Relaxed surfaces of Lu4SiS3 (I4/mmm)

Miller indices refer to the conventional cell with roughly a = 5.4 Å, c = 10.8 Å. A slab's termination, or an adsorbate's site, needn't be the most stable one. Unless it was free, the lattice is the bulk crystal's, which may come from another functional.

A (001) slab (12 Lu, 9 S and 3 Si atoms), relaxed in PBEsol with the first 8 atoms held:
24
Lattice="5.3898 0 0 0 5.3898 0 0 0 28.7731" pbc="T T F"
S 2.695 0 13.042
S 0 2.695 13.042
Lu 2.695 2.695 13.028
Lu 0 0 13.056
Si 0 0 15.746
Lu 2.695 0 15.746
Lu 0 2.695 15.746
S 2.695 2.695 15.746
S 2.695 0 7.485
S 0 2.695 7.485
Lu 2.695 2.695 7.762
Lu 0 0 7.85
Lu 2.695 0 10.322
Lu 0 2.695 10.322
S 0 0 10.402
Si 2.695 2.695 10.36
Lu 0 0 18.442
S 2.695 0 18.422
S 0 2.695 18.422
Lu 2.695 2.695 18.492
Lu 2.695 0 21.02
Lu 0 2.695 21.02
S 0 0 21.15
Si 2.695 2.695 21.337

A (301) slab (48 Lu, 36 S and 12 Si atoms), relaxed in PBEsol:
96
Lattice="5.3898 0 0 0 32.8903 0 0 0 25.8738" pbc="T T F"
S 2.695 0.582 7.531
Lu 0 0.69 7.824
S 2.695 19.713 7.936
S 0 3.204 8.042
Lu 0 19.803 8.142
Lu 2.695 3.166 8.239
Si 2.695 5.878 8.217
Si 0 22.418 8.214
Lu 0 5.828 8.615
Lu 2.695 22.329 8.592
S 0 8.512 8.915
S 2.695 25.014 8.921
Lu 2.695 8.42 9.122
Lu 0 24.95 9.16
S 2.695 11.121 9.275
S 0 27.623 9.33
Lu 0 11.072 9.591
Lu 2.695 27.563 9.651
S 0 13.714 9.793
S 2.695 30.19 9.869
Lu 2.695 13.721 10.02
Si 2.695 16.408 9.958
Lu 0 30.158 10.148
Si 0 32.859 10.332
Lu 2.695 32.856 10.261
Lu 0 16.343 10.367
S 0 19.122 10.621
Lu 2.695 19.055 10.555
S 2.695 2.68 10.744
Lu 0 2.666 10.753
Lu 0 21.834 11.029
S 0 5.352 11.147
Lu 2.695 5.364 11.064
S 2.695 21.801 11.11
Lu 0 8.012 11.642
S 2.695 7.994 11.637
Lu 2.695 24.477 11.64
S 0 24.454 11.653
Lu 2.695 10.668 12.105
Lu 0 27.113 12.15
Si 0 10.653 12.155
Si 2.695 27.114 12.207
Lu 0 13.325 12.531
S 2.695 13.333 12.532
Lu 2.695 29.777 12.614
S 0 29.782 12.678
Lu 2.695 16.006 12.824
S 0 16 12.933
S 2.695 32.453 12.941
Lu 0 32.447 13.05
S 2.695 18.67 13.196
S 0 2.229 13.342
Lu 2.695 2.237 13.342
Lu 0 18.675 13.26
Si 2.695 4.909 13.718
Si 0 21.338 13.667
Lu 2.695 21.339 13.724
Lu 0 4.894 13.769
Lu 2.695 7.55 14.232
S 0 7.568 14.236
Lu 0 23.975 14.234
S 2.695 23.998 14.221
S 2.695 10.21 14.727
Lu 0 10.198 14.81
Lu 2.695 26.619 14.845
S 0 26.651 14.764
S 0 12.882 15.13
Lu 2.695 12.896 15.12
S 2.695 29.33 15.253
Lu 0 29.397 15.319
Si 2.695 15.594 15.541
Lu 2.695 32.109 15.507
Lu 0 15.597 15.613
Lu 2.695 18.295 15.726
Lu 0 1.841 15.854
Si 0 32.045 15.916
S 0 18.262 16.005
S 2.695 1.848 16.081
Lu 0 20.889 16.223
Lu 2.695 4.489 16.283
S 2.695 20.829 16.544
S 0 4.441 16.598
Lu 2.695 23.502 16.714
Lu 0 7.141 16.752
S 2.695 7.05 16.959
S 0 23.438 16.953
Lu 2.695 9.734 17.259
Lu 0 26.123 17.282
Lu 0 12.396 17.635
Si 0 9.684 17.656
Si 2.695 26.034 17.66
Lu 2.695 28.649 17.732
S 2.695 12.358 17.832
S 0 28.74 17.937
Lu 2.695 14.872 18.05
S 0 14.98 18.343

A (301) slab (24 Lu, 18 S and 6 Si atoms), relaxed in PBEsol with the first 20 atoms held:
48
Lattice="5.3898 0 0 -2.6949 16.4452 0 0 0 25.4307" pbc="T T F"
Lu 0 10.227 10.722
S 2.695 10.227 10.722
S 0 12.895 11.165
Lu 2.695 12.909 11.167
Lu 0 15.562 11.608
Si 2.695 15.562 11.608
Lu 0 1.77 12.048
S 2.695 1.784 12.051
S 0 4.451 12.494
Lu 2.695 4.451 12.494
Lu 0 7.132 12.939
S 2.695 7.119 12.937
Si 0 9.786 13.38
Lu 2.695 9.786 13.38
Lu 0 12.439 13.821
S 2.695 12.453 13.823
S 0 15.12 14.266
Lu 2.695 15.12 14.266
S 0 1.342 14.709
Lu 2.695 1.356 14.712
S 2.695 8.084 7.613
Lu 0 8.156 7.819
Si 0 10.771 7.866
Lu 2.695 10.698 8.199
S 2.695 13.404 8.439
Lu 0 13.339 8.666
S 0 16.036 8.776
Lu 2.695 15.989 9.062
S 0 2.193 9.322
Lu 2.695 2.197 9.549
Si 2.694 4.875 9.603
Lu -0.001 4.819 9.957
Lu 2.694 7.503 10.262
S -0.001 7.555 10.313
Si 2.695 4.04 15.18
Lu 0 4.05 15.21
Lu 2.695 6.738 15.447
S 0 6.719 15.694
Lu 0 9.361 15.925
S 2.694 9.313 16.217
Lu 2.694 12.025 16.328
S 0 11.948 16.545
Lu 0 14.63 16.797
Lu 0 0.836 17.205
Si 2.695 14.586 17.159
S 2.695 0.793 17.405
Lu 2.695 3.302 17.676
S 0 3.404 17.952

A (101) slab (24 Lu, 18 S and 6 Si atoms), relaxed in PBEsol:
48
Lattice="5.3898 0 0 0 12.0838 0 0 0 29.7118" pbc="T T F"
S 0 4.991 7.512
Lu 2.695 5.021 7.815
S 0 1.228 8.796
S 2.695 7.318 8.812
Lu 2.695 1.184 9.047
Lu 0 7.194 9.006
Si 0 9.759 9.787
Lu 0 3.636 9.954
Si 2.695 3.625 10.022
Lu 2.695 9.58 10.156
Lu 0 12.07 11.171
S 0 6.033 11.291
Lu 2.695 6.049 11.251
S 2.695 12.082 11.303
S 0 2.44 12.423
Lu 0 8.519 12.388
Lu 2.695 2.453 12.467
S 2.695 8.464 12.476
S 0 10.907 13.633
S 2.695 4.848 13.669
Lu 0 4.873 13.654
Lu 2.695 10.9 13.665
Si 0 7.3 14.822
Lu 2.695 7.261 14.849
Lu 0 1.248 14.863
Si 2.695 1.21 14.89
S 0 3.662 16.043
Lu 0 9.694 16.047
Lu 2.695 3.637 16.057
S 2.695 9.687 16.079
S 0 0.046 17.235
Lu 0 6.056 17.245
S 2.695 6.07 17.289
Lu 2.695 12.075 17.324
S 2.695 2.477 18.421
S 0 8.512 18.409
Lu 0 2.461 18.46
Lu 2.695 8.523 18.54
Lu 0 11.014 19.556
Si 0 4.885 19.689
Lu 2.695 4.874 19.758
Si 2.695 10.834 19.925
Lu 2.695 1.315 20.706
Lu 0 7.326 20.665
S 0 1.192 20.899
S 2.695 7.281 20.915
Lu 0 3.489 21.897
S 2.695 3.519 22.2

A (101) slab (12 Lu, 9 S and 3 Si atoms), relaxed in PBEsol with the first 8 atoms held:
24
Lattice="5.3898 0 0 -2.6949 6.0419 0 0 0 28.5058" pbc="T T F"
S 2.695 4.856 12.444
Lu 0 4.868 12.45
Lu 0 1.234 13.65
Si 2.695 1.234 13.65
Lu 2.695 3.641 14.85
S 0 3.654 14.856
S 0 0.032 16.062
Lu 2.695 0.032 16.062
S 0 1.234 7.596
Lu 2.695 1.225 7.834
Si 2.695 3.7 8.632
Lu 0 3.527 8.95
Lu 2.695 6.032 9.99
S 0 6.03 10.076
Lu 2.695 2.46 11.209
S 0 2.415 11.269
S 2.695 2.476 17.213
Lu 0 2.473 17.268
Si 0 4.887 18.501
Lu 2.695 4.863 18.519
Lu 2.695 1.342 19.513
S 0 1.195 19.706
Lu 0 3.5 20.694
S 2.695 3.534 20.996
